Relaxed structures from a DFT study of the etch step (*O)3Si(OH) + H2O(g) → (*O)2Si(OH)2 + *OH (H2O breaking the Si-O back bond, with a neighbouring group of the surface as the proton's relay) on amorphous SiO2 with 1.4 free OH per nm²

They can include metastable forms, forms that only their symmetry keeps from distorting, and reference structures, such as a clean host or a free molecule. Many lattices were held, and may come from another functional. Learned potentials proposed many of the starting structures, and made any amorphous part.

A slab (10 H, 59 O and 29 Si atoms), relaxed in r2SCAN+rVV10 with the first 34 atoms held:
98
Lattice="12.0481 0 0 -0.1842 12.0409 0 0 0 25" pbc="T T F"
H 6.495 8.504 6
H 1.397 2.37 6.221
H 5.891 4.253 6.189
H 11.44 11.547 6.235
O 0.269 11.591 6.618
O 0.771 2.226 6.933
O 8.161 3.645 7.092
H 10.633 4.226 7.212
Si 6.606 3.958 7.436
Si 6.571 8.685 7.449
Si 0.771 0.764 7.654
O 7.192 10.182 7.744
H 2.94 4.14 7.884
Si 9.444 3.98 8.027
O 5.941 2.668 8.148
O 7.549 7.546 8.092
O 5.076 8.57 8.086
O 2.237 0.405 8.21
O 6.488 5.182 8.481
O 9.145 0.083 8.704
O 11.695 0.874 8.784
O 9.067 5.368 8.81
O 3.884 10.753 8.875
O 9.703 2.679 8.951
Si 7.654 6.183 8.968
Si 7.948 10.878 9.001
Si 3.326 0.06 9.347
Si 10.2 1.178 9.301
Si 4.285 9.267 9.312
O 8.806 9.659 9.647
O 2.968 8.441 9.835
O 6.863 11.426 10.101
O 5.329 9.28 10.562
O 2.308 11.819 10.685
Si 3.054 4.282 9.36
O 3.13 5.877 9.52
O 4.48 1.135 9.642
Si 5.375 2.462 9.633
O 4.42 3.692 10.029
O 1.826 3.618 10.202
O 7.369 6.401 10.548
O 6.689 2.399 10.579
Si 2.869 7.031 10.592
O 10.392 1.055 10.876
O 1.399 6.771 11.229
Si 9.115 9.492 11.258
O 9.153 3.2 11.593
O 10.557 10.105 11.618
Si 1.38 3.314 11.742
O 4.087 7.114 11.67
Si 7.048 11.57 11.704
Si 7.725 2.479 11.789
O 11.814 3.17 11.75
O 9.004 7.968 11.778
Si 10.489 2.286 11.93
Si 7.708 7.006 12.011
Si 5.028 8.421 11.957
O 7.966 10.309 12.079
Si 1.993 0.283 12.153
O 8.142 0.878 12.15
O 2.066 1.921 12.24
O 0.272 11.894 12.435
O 6.439 7.888 12.521
O 5.736 11.87 12.606
O 1.756 4.623 12.666
Si 1.162 6.157 12.718
Si 11.275 10.753 12.931
O 4.256 9.375 12.998
O 7.008 3.07 13.073
O 8.017 5.888 13.136
O 11.687 6.098 13.287
O 2.761 11.617 13.257
O 10.345 1.6 13.352
O 1.872 7.307 13.649
O 0.14 9.567 13.564
O 10.07 11.296 13.918
Si 9.176 0.535 13.974
Si 3.539 10.41 14.018
Si 6.176 0.042 14.264
Si 1.123 8.575 14.389
O 7.579 11.654 14.372
Si 7.332 2.695 14.629
Si 8.195 5.681 14.755
O 6.099 1.587 14.869
O 8.653 1.808 14.946
Si 11.357 6.311 14.889
O 2.4 9.531 14.854
O 4.774 11.144 14.856
O 9.764 6.066 15.075
O 7.662 4.186 15.222
O 0.024 7.75 15.335
O 7.246 6.675 15.605
H 7.506 7.595 15.69
O 0.031 5.147 15.771
H 10.057 2.54 16.146
H 0.803 5.389 16.289
H 11.198 3.505 16.444
O 10.734 2.738 16.802

A slab (10 H, 59 O and 29 Si atoms), relaxed in r2SCAN+rVV10 with the first 34 atoms held:
98
Lattice="12.0481 0 0 -0.1842 12.0409 0 0 0 25" pbc="T T F"
H 6.495 8.504 6
H 1.397 2.37 6.221
H 5.891 4.253 6.189
H 11.44 11.547 6.235
O 0.269 11.591 6.618
O 0.771 2.226 6.933
O 8.161 3.645 7.092
H 10.633 4.226 7.212
Si 6.606 3.958 7.436
Si 6.571 8.685 7.449
Si 0.771 0.764 7.654
O 7.192 10.182 7.744
H 2.94 4.14 7.884
Si 9.444 3.98 8.027
O 5.941 2.668 8.148
O 7.549 7.546 8.092
O 5.076 8.57 8.086
O 2.237 0.405 8.21
O 6.488 5.182 8.481
O 9.145 0.083 8.704
O 11.695 0.874 8.784
O 9.067 5.368 8.81
O 3.884 10.753 8.875
O 9.703 2.679 8.951
Si 7.654 6.183 8.968
Si 7.948 10.878 9.001
Si 3.326 0.06 9.347
Si 10.2 1.178 9.301
Si 4.285 9.267 9.312
O 8.806 9.659 9.647
O 2.968 8.441 9.835
O 6.863 11.426 10.101
O 5.329 9.28 10.562
O 2.308 11.819 10.685
Si 3.082 4.286 9.363
O 3.192 5.881 9.495
O 4.478 1.126 9.641
Si 5.384 2.441 9.623
O 4.437 3.672 10.043
O 1.838 3.673 10.22
O 6.749 2.293 10.483
O 7.38 6.389 10.556
Si 2.896 7.022 10.573
O 10.373 1.09 10.886
O 1.42 6.754 11.183
Si 9.108 9.463 11.258
O 9.099 3.21 11.629
O 10.547 10.104 11.596
O 11.789 3.216 11.731
Si 1.359 3.362 11.748
O 4.102 7.1 11.66
Si 7.04 11.534 11.701
Si 7.684 2.46 11.757
O 9.001 7.945 11.785
Si 10.47 2.33 11.937
Si 7.713 6.963 12.047
Si 5.037 8.409 11.953
Si 1.979 0.313 12.138
O 7.96 10.285 12.084
O 8.151 0.855 12.19
O 2.04 1.956 12.23
O 0.249 11.944 12.404
O 6.442 7.876 12.523
O 5.725 11.834 12.587
O 1.698 4.665 12.698
Si 1.158 6.224 12.696
O 6.767 2.999 12.923
Si 11.24 10.805 12.893
O 4.229 9.374 12.961
O 7.985 5.836 13.166
O 11.673 6.27 13.225
O 2.756 11.649 13.241
O 10.332 1.682 13.384
O 0.135 9.652 13.549
O 1.877 7.399 13.589
O 10.003 11.372 13.828
Si 9.08 0.608 13.869
Si 3.534 10.422 13.978
Si 6.13 0.009 14.246
Si 1.145 8.664 14.35
O 7.542 11.703 14.405
Si 7.014 2.729 14.516
O 5.907 1.542 14.811
O 8.463 1.952 14.757
Si 8.271 5.547 14.788
Si 11.255 6.607 14.781
O 4.763 11.095 14.848
H 9.297 3.274 14.928
O 9.545 4.254 14.94
O 9.674 6.656 14.919
O 2.406 9.591 14.85
O 7.166 4.193 15.116
H 10.458 4.441 15.294
O 0.089 7.881 15.347
O 11.808 5.27 15.615
O 7.422 6.454 15.859
H 7.857 7.296 16.021
H 0.103 5.407 16.502

A slab (10 H, 59 O and 29 Si atoms), relaxed in r2SCAN+rVV10 with the first 34 atoms held:
98
Lattice="12.0481 0 0 -0.1842 12.0409 0 0 0 25" pbc="T T F"
H 6.495 8.504 6
H 1.397 2.37 6.221
H 5.891 4.253 6.189
H 11.44 11.547 6.235
O 0.269 11.591 6.618
O 0.771 2.226 6.933
O 8.161 3.645 7.092
H 10.633 4.226 7.212
Si 6.606 3.958 7.436
Si 6.571 8.685 7.449
Si 0.771 0.764 7.654
O 7.192 10.182 7.744
H 2.94 4.14 7.884
Si 9.444 3.98 8.027
O 5.941 2.668 8.148
O 7.549 7.546 8.092
O 5.076 8.57 8.086
O 2.237 0.405 8.21
O 6.488 5.182 8.481
O 9.145 0.083 8.704
O 11.695 0.874 8.784
O 9.067 5.368 8.81
O 3.884 10.753 8.875
O 9.703 2.679 8.951
Si 7.654 6.183 8.968
Si 7.948 10.878 9.001
Si 3.326 0.06 9.347
Si 10.2 1.178 9.301
Si 4.285 9.267 9.312
O 8.806 9.659 9.647
O 2.968 8.441 9.835
O 6.863 11.426 10.101
O 5.329 9.28 10.562
O 2.308 11.819 10.685
Si 3.064 4.294 9.369
O 3.143 5.889 9.506
O 4.473 1.132 9.641
Si 5.373 2.45 9.62
O 4.429 3.684 10.037
O 1.83 3.683 10.243
O 6.732 2.299 10.49
O 7.326 6.391 10.54
Si 2.867 7.03 10.592
O 10.379 1.097 10.889
O 1.404 6.773 11.242
Si 9.13 9.434 11.26
O 9.085 3.207 11.632
O 10.577 10.037 11.631
O 11.773 3.242 11.74
O 4.102 7.094 11.652
O 8.973 7.903 11.742
Si 7.068 11.511 11.696
Si 7.681 2.438 11.754
Si 1.346 3.386 11.773
Si 10.467 2.339 11.937
Si 5.015 8.415 11.943
Si 7.658 6.978 12.018
Si 1.991 0.319 12.146
O 7.994 10.275 12.082
O 8.157 0.844 12.183
O 2.015 1.965 12.24
O 0.275 11.905 12.418
O 6.422 7.905 12.53
O 5.759 11.781 12.597
O 1.672 4.685 12.735
Si 1.177 6.27 12.782
O 6.767 2.964 12.938
O 4.198 9.392 12.921
Si 11.278 10.755 12.923
O 7.817 5.781 13.104
O 2.812 11.698 13.243
O 10.331 1.703 13.392
O 11.74 6.354 13.422
O 1.985 7.445 13.598
O 0.204 9.627 13.585
O 10.045 11.379 13.826
Si 9.116 0.6 13.88
Si 3.578 10.453 13.967
Si 5.995 11.967 14.25
Si 1.279 8.701 14.401
O 7.595 11.687 14.414
Si 6.963 2.613 14.517
H 9.352 3.438 14.735
O 9.416 4.432 14.689
Si 7.921 5.306 14.665
O 9.803 7.715 14.748
O 5.881 1.444 14.816
O 8.451 1.962 14.756
Si 11.195 7.04 14.838
O 2.495 9.66 14.891
O 4.831 11.022 14.859
O 6.91 4.096 15.156
H 10.246 4.886 15.268
H 8.717 7.162 15.381
O 0.362 7.942 15.501
O 7.956 6.472 15.72
O 11.17 5.635 15.823
H 10.946 5.816 16.744

A slab (10 H, 59 O and 29 Si atoms), relaxed in r2SCAN+rVV10 with the first 34 atoms held:
98
Lattice="12.0481 0 0 -0.1842 12.0409 0 0 0 25" pbc="T T F"
H 6.495 8.504 6
H 1.397 2.37 6.221
H 5.891 4.253 6.189
H 11.44 11.547 6.235
O 0.269 11.591 6.618
O 0.771 2.226 6.933
O 8.161 3.645 7.092
H 10.633 4.226 7.212
Si 6.606 3.958 7.436
Si 6.571 8.685 7.449
Si 0.771 0.764 7.654
O 7.192 10.182 7.744
H 2.94 4.14 7.884
Si 9.444 3.98 8.027
O 5.941 2.668 8.148
O 7.549 7.546 8.092
O 5.076 8.57 8.086
O 2.237 0.405 8.21
O 6.488 5.182 8.481
O 9.145 0.083 8.704
O 11.695 0.874 8.784
O 9.067 5.368 8.81
O 3.884 10.753 8.875
O 9.703 2.679 8.951
Si 7.654 6.183 8.968
Si 7.948 10.878 9.001
Si 3.326 0.06 9.347
Si 10.2 1.178 9.301
Si 4.285 9.267 9.312
O 8.806 9.659 9.647
O 2.968 8.441 9.835
O 6.863 11.426 10.101
O 5.329 9.28 10.562
O 2.308 11.819 10.685
Si 3.059 4.297 9.371
O 3.122 5.892 9.521
O 4.471 1.135 9.64
Si 5.371 2.453 9.621
O 4.428 3.689 10.033
O 1.829 3.685 10.25
O 6.727 2.305 10.498
O 7.315 6.387 10.538
Si 2.857 7.037 10.606
O 10.388 1.093 10.886
O 1.399 6.789 11.278
Si 9.134 9.432 11.259
O 9.091 3.201 11.626
O 10.586 10.021 11.637
O 11.773 3.248 11.741
O 4.097 7.102 11.66
O 8.967 7.898 11.734
Si 7.075 11.514 11.696
Si 7.686 2.435 11.756
Si 1.345 3.39 11.779
Si 10.472 2.336 11.933
Si 5.014 8.422 11.945
Si 7.649 6.976 12.013
Si 1.997 0.322 12.147
O 8.001 10.275 12.081
O 8.167 0.842 12.177
O 2.013 1.968 12.242
O 0.284 11.899 12.417
O 6.421 7.909 12.53
O 5.771 11.789 12.603
O 1.665 4.688 12.748
Si 1.189 6.276 12.82
O 4.206 9.406 12.922
Si 11.296 10.741 12.924
O 6.79 2.962 12.951
O 7.817 5.793 13.108
O 2.828 11.712 13.243
O 10.349 1.687 13.383
O 11.768 6.359 13.513
O 2.015 7.444 13.628
O 0.243 9.62 13.572
O 10.066 11.365 13.831
Si 9.139 0.586 13.884
Si 3.6 10.473 13.969
Si 6.018 11.976 14.256
Si 1.32 8.718 14.412
O 7.616 11.677 14.411
Si 7.003 2.615 14.53
O 9.489 4.362 14.53
O 9.953 8.056 14.579
H 9.409 3.374 14.665
Si 7.994 5.314 14.669
O 5.916 1.45 14.832
O 8.485 1.945 14.761
Si 11.219 7.118 14.889
O 2.526 9.681 14.901
O 4.852 11.034 14.863
H 9.125 7.67 14.986
H 10.218 4.824 15.116
O 6.985 4.098 15.164
O 0.403 7.983 15.53
O 8.26 6.433 15.706
O 10.782 5.923 15.938
H 9.839 6.142 16.232

A slab (10 H, 59 O and 29 Si atoms), relaxed in r2SCAN+rVV10 with the first 34 atoms held:
98
Lattice="12.0481 0 0 -0.1842 12.0409 0 0 0 25" pbc="T T F"
H 6.495 8.504 6
H 1.397 2.37 6.221
H 5.891 4.253 6.189
H 11.44 11.547 6.235
O 0.269 11.591 6.618
O 0.771 2.226 6.933
O 8.161 3.645 7.092
H 10.633 4.226 7.212
Si 6.606 3.958 7.436
Si 6.571 8.685 7.449
Si 0.771 0.764 7.654
O 7.192 10.182 7.744
H 2.94 4.14 7.884
Si 9.444 3.98 8.027
O 5.941 2.668 8.148
O 7.549 7.546 8.092
O 5.076 8.57 8.086
O 2.237 0.405 8.21
O 6.488 5.182 8.481
O 9.145 0.083 8.704
O 11.695 0.874 8.784
O 9.067 5.368 8.81
O 3.884 10.753 8.875
O 9.703 2.679 8.951
Si 7.654 6.183 8.968
Si 7.948 10.878 9.001
Si 3.326 0.06 9.347
Si 10.2 1.178 9.301
Si 4.285 9.267 9.312
O 8.806 9.659 9.647
O 2.968 8.441 9.835
O 6.863 11.426 10.101
O 5.329 9.28 10.562
O 2.308 11.819 10.685
Si 3.057 4.292 9.369
O 3.122 5.887 9.512
O 4.473 1.134 9.641
Si 5.372 2.453 9.622
O 4.427 3.688 10.034
O 1.826 3.669 10.236
O 6.727 2.31 10.501
O 7.331 6.394 10.544
Si 2.858 7.032 10.598
O 10.386 1.099 10.888
O 1.403 6.776 11.27
Si 9.135 9.441 11.257
O 9.096 3.206 11.626
O 4.103 7.092 11.649
O 10.582 10.043 11.63
Si 7.069 11.513 11.695
Si 7.691 2.439 11.757
O 11.787 3.238 11.761
Si 1.36 3.38 11.775
O 8.975 7.913 11.754
Si 10.475 2.338 11.945
Si 5.007 8.419 11.94
Si 7.653 6.994 12.019
Si 1.999 0.319 12.147
O 8 10.278 12.079
O 8.155 0.842 12.181
O 2.031 1.962 12.239
O 0.283 11.906 12.424
O 6.419 7.924 12.529
O 5.757 11.77 12.593
O 1.726 4.675 12.725
Si 1.215 6.253 12.813
O 4.186 9.392 12.916
Si 11.287 10.754 12.924
O 6.801 2.972 12.954
O 7.804 5.833 13.139
O 2.824 11.704 13.243
O 10.326 1.689 13.391
O 11.813 6.277 13.525
O 2.009 7.452 13.61
O 0.201 9.62 13.587
O 10.051 11.365 13.837
Si 9.119 0.589 13.892
Si 3.578 10.455 13.967
Si 5.999 11.951 14.244
Si 1.283 8.704 14.405
O 7.596 11.651 14.404
Si 6.984 2.587 14.529
Si 7.941 5.251 14.651
O 9.928 7.575 14.677
O 5.884 1.426 14.805
O 8.451 1.915 14.78
H 9.413 3.567 14.753
O 9.41 4.543 14.756
O 2.493 9.674 14.892
O 4.839 11.005 14.859
Si 11.346 6.863 15.008
O 6.893 4.067 15.176
H 9.265 7.637 15.375
O 0.401 7.962 15.534
O 7.709 6.479 15.695
H 10.683 5.055 15.965
O 11.328 5.748 16.172
H 7.25 6.251 16.508

A slab (10 H, 59 O and 29 Si atoms), relaxed in r2SCAN+rVV10 with the first 34 atoms held:
98
Lattice="12.0481 0 0 -0.1842 12.0409 0 0 0 25" pbc="T T F"
H 6.495 8.504 6
H 1.397 2.37 6.221
H 5.891 4.253 6.189
H 11.44 11.547 6.235
O 0.269 11.591 6.618
O 0.771 2.226 6.933
O 8.161 3.645 7.092
H 10.633 4.226 7.212
Si 6.606 3.958 7.436
Si 6.571 8.685 7.449
Si 0.771 0.764 7.654
O 7.192 10.182 7.744
H 2.94 4.14 7.884
Si 9.444 3.98 8.027
O 5.941 2.668 8.148
O 7.549 7.546 8.092
O 5.076 8.57 8.086
O 2.237 0.405 8.21
O 6.488 5.182 8.481
O 9.145 0.083 8.704
O 11.695 0.874 8.784
O 9.067 5.368 8.81
O 3.884 10.753 8.875
O 9.703 2.679 8.951
Si 7.654 6.183 8.968
Si 7.948 10.878 9.001
Si 3.326 0.06 9.347
Si 10.2 1.178 9.301
Si 4.285 9.267 9.312
O 8.806 9.659 9.647
O 2.968 8.441 9.835
O 6.863 11.426 10.101
O 5.329 9.28 10.562
O 2.308 11.819 10.685
Si 2.992 4.278 9.363
O 3.063 5.873 9.536
Si 5.355 2.496 9.63
O 4.487 1.139 9.657
O 4.356 3.693 10.018
O 1.764 3.609 10.213
O 7.378 6.418 10.546
O 6.669 2.604 10.561
Si 2.87 7.039 10.608
O 10.407 1.043 10.88
Si 9.16 9.517 11.248
O 1.419 6.803 11.298
O 10.633 10.079 11.577
O 9.19 3.2 11.689
O 4.112 7.116 11.662
Si 7.108 11.613 11.69
Si 7.71 2.538 11.772
Si 1.367 3.284 11.766
O 9.028 7.995 11.773
O 11.816 3.089 11.87
O 8.071 0.964 11.978
Si 10.47 2.209 12.002
Si 7.737 7.033 11.995
Si 5.05 8.424 11.954
O 8.064 10.38 12.084
Si 2.041 0.273 12.168
O 2.108 1.911 12.254
O 6.469 7.912 12.521
O 0.332 11.866 12.477
O 1.765 4.598 12.679
O 5.832 11.798 12.677
Si 1.202 6.138 12.764
Si 11.353 10.678 12.908
O 4.29 9.362 13.018
O 6.995 3.122 13.072
O 8.054 5.92 13.121
O 11.73 6.102 13.341
O 2.835 11.627 13.272
O 10.379 1.46 13.412
O 0.267 9.483 13.466
O 1.956 7.232 13.735
Si 3.613 10.419 14.036
O 10.211 11.148 13.98
Si 6.284 0.037 14.302
Si 9.388 0.479 14.351
Si 1.206 8.543 14.391
O 7.71 11.688 14.482
Si 7.364 2.747 14.61
Si 8.197 5.733 14.74
O 6.167 1.588 14.876
Si 11.366 6.34 14.93
O 2.458 9.536 14.874
O 4.857 11.136 14.894
O 8.696 1.933 14.98
O 9.763 6.124 15.093
O 7.647 4.253 15.225
H 7.354 7.692 15.402
O 0.066 7.781 15.351
O 7.238 6.752 15.559
O -0.03 5.188 15.882
O 10.176 0.397 16.027
H 10.854 11.998 16.011
H 0.862 5.357 16.195
H 10.218 1.287 16.411

A slab (10 H, 59 O and 29 Si atoms), relaxed in r2SCAN+rVV10 with the first 34 atoms held:
98
Lattice="12.0481 0 0 -0.1842 12.0409 0 0 0 25" pbc="T T F"
H 6.495 8.504 6
H 1.397 2.37 6.221
H 5.891 4.253 6.189
H 11.44 11.547 6.235
O 0.269 11.591 6.618
O 0.771 2.226 6.933
O 8.161 3.645 7.092
H 10.633 4.226 7.212
Si 6.606 3.958 7.436
Si 6.571 8.685 7.449
Si 0.771 0.764 7.654
O 7.192 10.182 7.744
H 2.94 4.14 7.884
Si 9.444 3.98 8.027
O 5.941 2.668 8.148
O 7.549 7.546 8.092
O 5.076 8.57 8.086
O 2.237 0.405 8.21
O 6.488 5.182 8.481
O 9.145 0.083 8.704
O 11.695 0.874 8.784
O 9.067 5.368 8.81
O 3.884 10.753 8.875
O 9.703 2.679 8.951
Si 7.654 6.183 8.968
Si 7.948 10.878 9.001
Si 3.326 0.06 9.347
Si 10.2 1.178 9.301
Si 4.285 9.267 9.312
O 8.806 9.659 9.647
O 2.968 8.441 9.835
O 6.863 11.426 10.101
O 5.329 9.28 10.562
O 2.308 11.819 10.685
Si 2.982 4.294 9.355
O 3.075 5.887 9.521
Si 5.34 2.503 9.633
O 4.486 1.14 9.651
O 4.339 3.698 10.009
O 1.749 3.638 10.202
O 6.6 2.626 10.638
O 7.391 6.403 10.553
Si 2.863 7.04 10.605
O 10.453 1.073 10.872
O 1.407 6.797 11.273
Si 9.113 9.524 11.275
O 9.169 3.243 11.543
O 4.101 7.12 11.665
O 10.532 10.164 11.708
Si 7.068 11.618 11.683
Si 7.735 2.514 11.756
Si 1.375 3.326 11.765
O 9.016 7.995 11.786
O 8.115 0.933 11.888
Si 10.461 2.299 11.921
O 11.814 3.157 11.871
Si 7.739 7.007 12.014
Si 5.049 8.42 11.956
O 7.959 10.338 12.088
Si 2.028 0.298 12.161
O 2.1 1.937 12.227
O 6.457 7.875 12.527
O 0.306 11.926 12.486
O 5.785 11.918 12.639
O 1.786 4.631 12.672
Si 1.203 6.168 12.763
O 4.314 9.388 13.012
Si 11.342 10.759 12.991
O 8.067 5.893 13.145
O 7.202 2.986 13.181
O 10.212 1.605 13.342
O 11.736 6.123 13.339
O 2.82 11.638 13.255
O 0.234 9.565 13.543
O 1.945 7.311 13.681
Si 3.598 10.432 14.023
O 10.24 11.319 14.113
Si 9.319 0.508 14.195
Si 6.246 0.076 14.273
O 7.681 11.71 14.324
Si 1.194 8.577 14.413
Si 7.512 2.655 14.739
Si 8.268 5.69 14.765
O 2.465 9.558 14.87
O 4.846 11.169 14.865
O 6.245 1.577 14.977
Si 11.424 6.335 14.953
O 9.803 6.141 15.104
O 8.806 1.741 15.236
O 7.857 4.16 15.279
O 0.074 7.797 15.353
H 7.25 7.558 15.46
O 7.234 6.609 15.604
O 0.138 5.259 15.863
H 10.28 2.592 15.962
H 11.796 4.364 15.987
O 11.148 2.828 16.336
H 11.046 2.744 17.289

A slab (10 H, 59 O and 29 Si atoms), relaxed in r2SCAN+rVV10 with the first 34 atoms held:
98
Lattice="12.0481 0 0 -0.1842 12.0409 0 0 0 25" pbc="T T F"
H 6.495 8.504 6
H 1.397 2.37 6.221
H 5.891 4.253 6.189
H 11.44 11.547 6.235
O 0.269 11.591 6.618
O 0.771 2.226 6.933
O 8.161 3.645 7.092
H 10.633 4.226 7.212
Si 6.606 3.958 7.436
Si 6.571 8.685 7.449
Si 0.771 0.764 7.654
O 7.192 10.182 7.744
H 2.94 4.14 7.884
Si 9.444 3.98 8.027
O 5.941 2.668 8.148
O 7.549 7.546 8.092
O 5.076 8.57 8.086
O 2.237 0.405 8.21
O 6.488 5.182 8.481
O 9.145 0.083 8.704
O 11.695 0.874 8.784
O 9.067 5.368 8.81
O 3.884 10.753 8.875
O 9.703 2.679 8.951
Si 7.654 6.183 8.968
Si 7.948 10.878 9.001
Si 3.326 0.06 9.347
Si 10.2 1.178 9.301
Si 4.285 9.267 9.312
O 8.806 9.659 9.647
O 2.968 8.441 9.835
O 6.863 11.426 10.101
O 5.329 9.28 10.562
O 2.308 11.819 10.685
Si 2.97 4.293 9.355
O 3.062 5.886 9.523
Si 5.338 2.509 9.634
O 4.487 1.141 9.652
O 4.326 3.697 10.005
O 1.735 3.645 10.207
O 6.588 2.663 10.648
O 7.396 6.404 10.554
Si 2.865 7.042 10.605
O 10.465 1.077 10.87
O 1.409 6.809 11.284
Si 9.113 9.532 11.277
O 9.17 3.253 11.536
O 4.101 7.121 11.667
O 10.53 10.171 11.722
Si 7.072 11.628 11.681
O 8.109 0.946 11.84
Si 7.734 2.525 11.754
Si 1.367 3.32 11.768
O 9.02 8 11.788
Si 10.452 2.298 11.923
O 11.808 3.157 11.889
Si 7.745 7.009 12.014
Si 5.054 8.42 11.955
O 7.957 10.343 12.088
Si 2.033 0.297 12.163
O 2.102 1.936 12.224
O 6.46 7.871 12.527
O 0.316 11.917 12.495
O 5.794 11.925 12.645
O 1.785 4.629 12.679
Si 1.21 6.167 12.763
O 4.319 9.386 13.013
Si 11.341 10.764 13.008
O 8.082 5.9 13.148
O 7.224 2.976 13.193
O 10.183 1.593 13.331
O 11.743 6.118 13.349
O 2.832 11.64 13.253
O 0.228 9.55 13.547
O 1.947 7.296 13.704
Si 3.616 10.44 14.022
O 10.26 11.32 14.143
Si 9.344 0.516 14.242
Si 6.264 0.081 14.279
O 7.699 11.717 14.318
Si 1.207 8.587 14.413
Si 7.535 2.647 14.754
Si 8.269 5.686 14.767
Si 11.413 6.361 14.942
O 2.477 9.559 14.867
O 4.862 11.168 14.866
O 6.255 1.578 14.987
O 9.815 6.136 15.111
O 8.815 1.739 15.267
O 7.858 4.166 15.282
O 0.097 7.795 15.376
H 7.29 7.572 15.47
O 7.253 6.623 15.606
O 0.07 5.207 15.858
H 10.517 2.422 16.138
H 11.783 3.256 16.098
O 11.472 2.353 16.251
H 0.835 5.473 16.373

A slab (10 H, 59 O and 29 Si atoms), relaxed in r2SCAN+rVV10 with the first 34 atoms held:
98
Lattice="12.0481 0 0 -0.1842 12.0409 0 0 0 25" pbc="T T F"
H 6.495 8.504 6
H 1.397 2.37 6.221
H 5.891 4.253 6.189
H 11.44 11.547 6.235
O 0.269 11.591 6.618
O 0.771 2.226 6.933
O 8.161 3.645 7.092
H 10.633 4.226 7.212
Si 6.606 3.958 7.436
Si 6.571 8.685 7.449
Si 0.771 0.764 7.654
O 7.192 10.182 7.744
H 2.94 4.14 7.884
Si 9.444 3.98 8.027
O 5.941 2.668 8.148
O 7.549 7.546 8.092
O 5.076 8.57 8.086
O 2.237 0.405 8.21
O 6.488 5.182 8.481
O 9.145 0.083 8.704
O 11.695 0.874 8.784
O 9.067 5.368 8.81
O 3.884 10.753 8.875
O 9.703 2.679 8.951
Si 7.654 6.183 8.968
Si 7.948 10.878 9.001
Si 3.326 0.06 9.347
Si 10.2 1.178 9.301
Si 4.285 9.267 9.312
O 8.806 9.659 9.647
O 2.968 8.441 9.835
O 6.863 11.426 10.101
O 5.329 9.28 10.562
O 2.308 11.819 10.685
Si 2.968 4.303 9.362
O 3.034 5.898 9.53
O 4.478 1.147 9.647
Si 5.334 2.511 9.633
O 4.333 3.71 10.001
O 1.741 3.675 10.237
O 7.366 6.419 10.546
O 6.589 2.627 10.64
Si 2.838 7.048 10.62
O 10.459 1.084 10.872
O 1.399 6.828 11.334
Si 9.113 9.498 11.281
O 9.142 3.239 11.555
O 4.097 7.113 11.663
Si 7.082 11.6 11.679
Si 7.717 2.493 11.767
Si 1.342 3.363 11.794
O 8.975 7.957 11.831
O 10.542 10.079 11.772
O 8.117 0.918 11.866
Si 10.444 2.306 11.931
O 11.781 3.193 11.873
Si 5.016 8.438 11.939
Si 7.66 6.978 12.032
O 7.963 10.312 12.077
Si 2.035 0.317 12.162
O 2.063 1.96 12.232
O 6.41 7.893 12.541
O 0.324 11.899 12.482
O 5.8 11.856 12.637
O 1.724 4.668 12.73
Si 1.233 6.239 12.853
O 4.251 9.41 12.954
Si 11.372 10.738 13.029
O 7.162 2.92 13.192
O 7.862 5.849 13.178
O 10.226 1.596 13.344
O 2.865 11.702 13.255
O 11.805 6.29 13.527
H 9.773 7.941 13.543
O 0.321 9.564 13.559
O 2.068 7.374 13.701
H 5.176 6.34 14.048
Si 3.653 10.487 14.002
O 10.284 11.332 14.138
Si 9.341 0.522 14.227
O 7.729 11.668 14.302
Si 6.109 12.029 14.268
Si 1.366 8.668 14.45
O 9.945 7.893 14.497
O 5.569 5.632 14.564
Si 7.179 5.527 14.679
Si 7.394 2.554 14.766
Si 11.244 6.99 14.921
O 2.575 9.656 14.917
O 4.917 11.084 14.867
O 6.176 1.456 14.974
O 8.752 1.744 15.212
H 8.452 7.241 15.328
O 7.403 4.047 15.373
O 0.388 7.945 15.532
O 7.908 6.533 15.72
O 10.826 5.908 16.029
H 9.881 5.794 16.202
